Relaxed surfaces of In6Se7 (P21/m)

Miller indices refer to the conventional cell with roughly a = 9.5 Å, b = 4.1 Å, c = 17.9 Å, beta = 100.8°. A slab's termination, or an adsorbate's site, needn't be the most stable one. Unless it was free, the lattice is the bulk crystal's, which may come from another functional.

A (10-2) slab with O added as an adsorbate (In24OSe28), relaxed in RPBE with the first 26 atoms held:
53
Lattice="8.3588 0 0 0 24.26 0 0 0 20.9766" pbc="T T F"
In 3.135 12.208 5.921
In 7.314 12.208 5.921
Se 1.045 9.633 6.126
Se 5.224 9.633 6.126
Se 1.045 3.988 6.174
Se 5.224 3.988 6.174
Se 3.135 16.656 6.44
Se 7.314 16.656 6.44
In 3.135 19.226 7.062
In 7.314 19.226 7.062
Se 3.135 21.889 7.131
Se 7.314 21.889 7.131
In 3.135 3.158 7.522
In 7.314 3.158 7.522
In 3.135 8.758 7.554
In 7.314 8.758 7.554
Se 1.045 13.452 8.109
Se 5.224 13.452 8.109
Se 1.045 1.087 8.389
Se 5.224 1.087 8.389
In 1.045 16.114 8.516
In 5.224 16.114 8.516
Se 1.045 18.783 8.615
Se 5.224 18.783 8.615
In 1.045 22.605 8.958
In 5.224 22.605 8.958
Se 3.134 10.621 9.518
Se 7.313 10.647 9.518
In 7.309 6.826 9.74
In 3.131 6.75 9.787
Se 7.313 4.195 10.041
Se 3.14 4.021 10.219
In 3.134 13.295 10.278
In 7.314 13.298 10.295
O 3.144 23.444 10.401
Se 3.135 15.937 10.525
Se 7.314 15.939 10.534
In 1.001 2.022 10.865
In 5.29 2.024 10.864
In 1.021 20.551 10.923
In 5.25 20.552 10.923
In 1.042 10.115 11.101
In 5.225 10.111 11.1
Se 1.024 7.527 11.511
Se 5.24 7.523 11.513
Se 3.143 0.372 11.719
Se 1.054 12.545 12.109
Se 5.214 12.543 12.107
Se 7.325 1.437 12.43
Se 3.135 19.687 12.351
Se 7.315 19.661 12.407
In 1.051 17.202 12.7
In 5.218 17.202 12.699
